Relaxed structures: ZnTa2O6

In ZnTa2O6, one Zn atom in 4 was replaced by Mo or Ru. All runs used one cell of 36 atoms, in which the atoms and the lattice relaxed.

Mo substituting for Zn in ZnTa2O6 (P42/mnm), 1 in 4, spin-polarized, relaxed in HSE06:
{"group": "Immm", "cell": {"a": 6.747, "b": 6.811, "c": 18.178}, "sites": [["Mo", "2a", 0, 0, 0], ["O", "4e", 0.1867, 0.5, 0.5], ["O", "4f", 0.1882, 0.5, 0], ["O", "8l", 0, 0.1854, 0.2493], ["O", "8l", 0, 0.2069, 0.4103], ["O", "8l", 0, 0.2112, 0.0876], ["O", "8m", 0.2047, 0.5, 0.1611], ["O", "8m", 0.2057, 0.5, 0.3391], ["Ta", "4i", 0, 0, 0.1624], ["Ta", "4i", 0, 0, 0.3328], ["Ta", "4j", 0, 0.5, 0.0841], ["Ta", "4j", 0, 0.5, 0.4138], ["Zn", "2c", 0, 0, 0.5], ["Zn", "4j", 0, 0.5, 0.2487]]}

Mo substituting for Zn in ZnTa2O6 (P42/mnm), 1 in 4, spin-polarized, relaxed in PBEsol:
{"group": "Immm", "cell": {"a": 6.741, "b": 6.81, "c": 18.061}, "sites": [["Mo", "2a", 0, 0, 0], ["O", "4e", 0.1914, 0.5, 0.5], ["O", "4f", 0.1908, 0.5, 0], ["O", "8l", 0, 0.1882, 0.2488], ["O", "8l", 0, 0.2069, 0.4107], ["O", "8l", 0, 0.2102, 0.0846], ["O", "8m", 0.2044, 0.5, 0.1619], ["O", "8m", 0.2059, 0.5, 0.3384], ["Ta", "4i", 0, 0, 0.1619], ["Ta", "4i", 0, 0, 0.3323], ["Ta", "4j", 0, 0.5, 0.0843], ["Ta", "4j", 0, 0.5, 0.4137], ["Zn", "2c", 0, 0, 0.5], ["Zn", "4j", 0, 0.5, 0.2489]]}

Mo substituting for Zn in ZnTa2O6 (P42/mnm), 1 in 4, spin-polarized, relaxed in r2SCAN:
{"group": "Immm", "cell": {"a": 6.742, "b": 6.8, "c": 18.2}, "sites": [["Mo", "2a", 0, 0, 0], ["O", "4e", 0.1881, 0.5, 0.5], ["O", "4f", 0.1899, 0.5, 0], ["O", "8l", 0, 0.1879, 0.2497], ["O", "8l", 0, 0.2064, 0.411], ["O", "8l", 0, 0.2104, 0.0872], ["O", "8m", 0.2044, 0.5, 0.1615], ["O", "8m", 0.2054, 0.5, 0.3385], ["Ta", "4i", 0, 0, 0.1633], ["Ta", "4i", 0, 0, 0.3329], ["Ta", "4j", 0, 0.5, 0.084], ["Ta", "4j", 0, 0.5, 0.4138], ["Zn", "2c", 0, 0, 0.5], ["Zn", "4j", 0, 0.5, 0.2487]]}

Ru substituting for Zn in ZnTa2O6 (P42/mnm), 1 in 4, relaxed in HSE06:
{"group": "Immm", "cell": {"a": 6.724, "b": 6.767, "c": 18.212}, "sites": [["O", "4e", 0.1869, 0.5, 0.5], ["O", "4f", 0.1881, 0.5, 0], ["O", "8l", 0, 0.1857, 0.2487], ["O", "8l", 0, 0.2055, 0.4101], ["O", "8l", 0, 0.2074, 0.0868], ["O", "8m", 0.2041, 0.5, 0.1613], ["O", "8m", 0.2054, 0.5, 0.3389], ["Ru", "2a", 0, 0, 0], ["Ta", "4i", 0, 0, 0.163], ["Ta", "4i", 0, 0, 0.3331], ["Ta", "4j", 0, 0.5, 0.0841], ["Ta", "4j", 0, 0.5, 0.4151], ["Zn", "2c", 0, 0, 0.5], ["Zn", "4j", 0, 0.5, 0.2496]]}

Ru substituting for Zn in ZnTa2O6 (P42/mnm), 1 in 4, relaxed in PBEsol:
{"group": "Immm", "cell": {"a": 6.722, "b": 6.778, "c": 18.068}, "sites": [["O", "4e", 0.1914, 0.5, 0.5], ["O", "4f", 0.1908, 0.5, 0], ["O", "8l", 0, 0.1875, 0.248], ["O", "8l", 0, 0.2056, 0.4105], ["O", "8l", 0, 0.2076, 0.0841], ["O", "8m", 0.2038, 0.5, 0.1622], ["O", "8m", 0.2055, 0.5, 0.3384], ["Ru", "2a", 0, 0, 0], ["Ta", "4i", 0, 0, 0.1618], ["Ta", "4i", 0, 0, 0.3326], ["Ta", "4j", 0, 0.5, 0.0841], ["Ta", "4j", 0, 0.5, 0.4148], ["Zn", "2c", 0, 0, 0.5], ["Zn", "4j", 0, 0.5, 0.2496]]}

Ru substituting for Zn in ZnTa2O6 (P42/mnm), 1 in 4, relaxed in r2SCAN:
{"group": "Immm", "cell": {"a": 6.722, "b": 6.767, "c": 18.203}, "sites": [["O", "4e", 0.1885, 0.5, 0.5], ["O", "4f", 0.1898, 0.5, 0], ["O", "8l", 0, 0.1874, 0.2487], ["O", "8l", 0, 0.2051, 0.4107], ["O", "8l", 0, 0.2074, 0.0862], ["O", "8m", 0.2037, 0.5, 0.1619], ["O", "8m", 0.2051, 0.5, 0.3384], ["Ru", "2a", 0, 0, 0], ["Ta", "4i", 0, 0, 0.1632], ["Ta", "4i", 0, 0, 0.3331], ["Ta", "4j", 0, 0.5, 0.0841], ["Ta", "4j", 0, 0.5, 0.4149], ["Zn", "2c", 0, 0, 0.5], ["Zn", "4j", 0, 0.5, 0.2496]]}
